Relaxed surfaces of Mo2S7Ga3 (P-6)

Miller indices refer to the conventional cell with roughly a = 6.3 Å, c = 14.3 Å. A slab's termination, or an adsorbate's site, needn't be the most stable one. Unless it was free, the lattice is the bulk crystal's, which may come from another functional.

A (0001) slab (6 Ga, 4 Mo and 14 S atoms), relaxed in r2SCAN+rVV10 with the first 10 atoms held:
24
Lattice="6.294 0 0 -3.147 5.4507 0 0 0 25.6541" pbc="T T F"
Ga -1.046 1.817 10.824
Ga 2.097 3.637 10.824
Ga -1.051 5.448 10.824
S 4.193 0.005 11.902
S 1.055 1.817 11.902
S 4.193 3.628 11.902
S -0.013 1.818 15.212
S 3.147 1.817 15.204
S 1.579 4.531 15.212
S -1.566 4.553 15.212
S 4.195 0.001 7.339
S 1.05 1.817 7.339
S 4.196 3.633 7.339
Ga -1.047 1.817 8.386
Ga 2.097 3.635 8.386
Ga -1.05 5.449 8.386
Mo 0 0 16.776
Mo 3.153 0.001 16.775
Mo 1.571 2.72 16.775
Mo 4.717 2.73 16.775
S -0.005 1.817 18.339
S 3.147 1.817 18.338
S -1.571 4.546 18.339
S 1.576 4.538 18.339

A (0001) slab (12 Ga, 8 Mo and 28 S atoms), relaxed in r2SCAN+rVV10 with the first 27 atoms held:
48
Lattice="6.294 0 0 -3.147 5.4507 0 0 0 40.031" pbc="T T F"
S 4.193 0.005 11.902
S 1.055 1.817 11.902
S 4.193 3.628 11.902
S -0.013 1.818 15.212
S 3.147 1.817 15.204
S 1.579 4.531 15.212
S -1.566 4.553 15.212
Mo 0 0 16.784
Mo 3.156 0.002 16.784
Mo 1.571 2.717 16.784
Mo 4.715 2.732 16.784
S -0.013 1.818 18.356
S 3.147 1.817 18.364
S 1.579 4.531 18.356
S -1.566 4.553 18.356
S 4.193 0.005 21.667
S 1.055 1.817 21.667
S 4.193 3.628 21.667
Ga -1.046 1.817 22.745
Ga 2.097 3.637 22.745
Ga -1.051 5.448 22.745
Ga -1.046 1.817 25.201
Ga 2.097 3.637 25.201
Ga -1.051 5.448 25.201
S 4.193 0.005 26.278
S 1.055 1.817 26.278
S 4.193 3.628 26.278
S 4.195 0.001 7.368
S 1.05 1.817 7.368
S 4.196 3.633 7.368
Ga -1.048 1.817 8.415
Ga 2.097 3.635 8.415
Ga -1.05 5.45 8.415
Ga -1.047 1.817 10.856
Ga 2.097 3.636 10.856
Ga -1.05 5.449 10.856
S -0.009 1.817 29.705
S 3.147 1.817 29.699
S -1.569 4.55 29.705
S 1.578 4.534 29.705
Mo 0 0 31.269
Mo 3.151 0 31.268
Mo -1.576 2.729 31.268
Mo 1.572 2.722 31.268
S -0.003 1.817 32.833
S 3.147 1.817 32.831
S -1.571 4.545 32.833
S 1.575 4.539 32.833
